Relaxed surfaces of Y2N (R-3m)

Miller indices refer to the conventional cell with roughly a = 3.5 Å, c = 17.8 Å. A slab's termination, or an adsorbate's site, needn't be the most stable one. Unless it was free, the lattice is the bulk crystal's, which may come from another functional.

A (0001) slab (2 N and 4 Y atoms), relaxed in r2SCAN:
6
Lattice="3.5193 0 0 -1.7597 3.0478 0 0 0 23.8651" pbc="T T F"
Y 0 0 7.601
N 0 2.032 9.067
Y 1.76 1.016 10.293
Y 0 2.032 13.572
N 1.76 1.016 14.798
Y 0 0 16.264

A (0001) slab (2 N and 4 Y atoms), relaxed in r2SCAN:
6
Lattice="3.5193 0 0 -1.7597 3.0478 0 0 0 23.8651" pbc="T T F"
Y 0 0 7.671
N 0 2.032 8.965
Y 1.76 1.016 10.311
Y 0 2.032 13.554
N 1.76 1.016 14.901
Y 0 0 16.194

A (1 0 -1 10) slab (14 N and 28 Y atoms), relaxed in r2SCAN:
42
Lattice="3.5193 0 0 0 23.5155 0 0 0 28.8377" pbc="T T F"
Y 1.76 1.406 7.982
N 0 23.406 8.705
Y 1.76 21.952 9.201
Y 0 4.066 9.273
N 1.76 2.548 10.025
Y 1.76 6.78 10.647
Y 0 1.059 10.788
Y 1.76 18.645 10.911
N 0 5.27 11.398
N 0 17.046 11.489
Y 1.76 15.58 11.87
Y 0 9.488 12.041
Y 1.76 3.761 12.109
Y 0 21.142 12.429
N 1.76 7.956 12.777
N 1.76 19.608 13.066
Y 0 6.435 13.467
Y 1.76 12.174 13.587
Y 0 18.067 13.694
Y 1.76 0.213 13.989
N 0 10.609 14.201
N 0 22.218 14.637
Y 1.76 9.097 14.849
Y 0 14.759 15.144
Y 1.76 20.652 15.25
Y 0 2.875 15.371
N 1.76 13.218 15.772
N 1.76 1.354 16.061
Y 0 11.684 16.409
Y 1.76 5.549 16.728
Y 0 23.338 16.797
Y 1.76 17.246 16.968
N 0 15.78 17.349
N 0 4.041 17.44
Y 1.76 14.181 17.926
Y 0 8.251 18.05
Y 1.76 2.53 18.19
N 1.76 6.763 18.812
Y 0 5.245 19.565
Y 1.76 10.874 19.637
N 0 9.42 20.133
Y 1.76 7.905 20.856

A (10-17) slab (12 N and 24 Y atoms), relaxed in r2SCAN:
36
Lattice="3.5193 0 0 0 18.5046 0 0 0 27.7325" pbc="T T F"
Y 1.76 1.526 7.853
N 0 18.418 8.281
Y 1.76 16.912 8.572
Y 0 3.952 9.562
Y 1.76 13.239 9.688
N 1.76 2.33 10.044
N 0 11.563 10.041
Y 1.76 10.052 10.275
Y 0 0.705 10.555
Y 1.76 6.38 11.472
Y 0 15.506 11.597
N 0 4.765 11.863
N 1.76 13.886 11.939
Y 1.76 3.132 12.304
Y 0 12.266 12.335
Y 0 8.719 13.44
Y 1.76 17.824 13.567
N 1.76 7.091 13.778
N 0 16.217 13.954
Y 0 5.485 14.166
Y 1.76 14.589 14.292
Y 0 1.672 15.428
Y 1.76 11.042 15.398
N 0 9.422 15.793
N 1.76 0.039 15.869
Y 1.76 7.802 16.135
Y 0 16.928 16.261
Y 1.76 4.099 17.177
Y 0 13.256 17.458
N 0 2.474 17.689
N 1.76 11.746 17.692
Y 0 10.069 18.044
Y 1.76 0.852 18.17
Y 0 6.396 19.16
N 1.76 4.89 19.451
Y 0 3.278 19.879

A (10-14) slab (10 N and 20 Y atoms), relaxed in r2SCAN:
30
Lattice="3.5193 0 0 0 14.3588 0 0 0 25.5273" pbc="T T F"
Y 0 3.583 7.722
Y 0 10.763 7.722
N 1.76 5.121 7.848
N 1.76 12.301 7.848
Y 0 6.812 7.914
Y 0 13.991 7.914
Y 1.76 5.205 10.248
Y 1.76 12.384 10.248
Y 1.76 1.38 10.304
N 0 6.898 10.251
Y 1.76 8.559 10.304
N 0 14.078 10.251
Y 0 6.974 12.668
Y 0 14.154 12.668
N 1.76 1.447 12.764
N 1.76 8.626 12.764
Y 0 3.098 12.859
Y 0 10.277 12.859
Y 1.76 1.513 15.223
Y 1.76 8.692 15.223
N 0 3.174 15.276
Y 1.76 4.868 15.28
N 0 10.353 15.276
Y 1.76 12.047 15.28
Y 0 3.26 17.613
Y 0 10.44 17.613
N 1.76 4.951 17.679
N 1.76 12.131 17.679
Y 0 6.489 17.805
Y 0 13.669 17.805
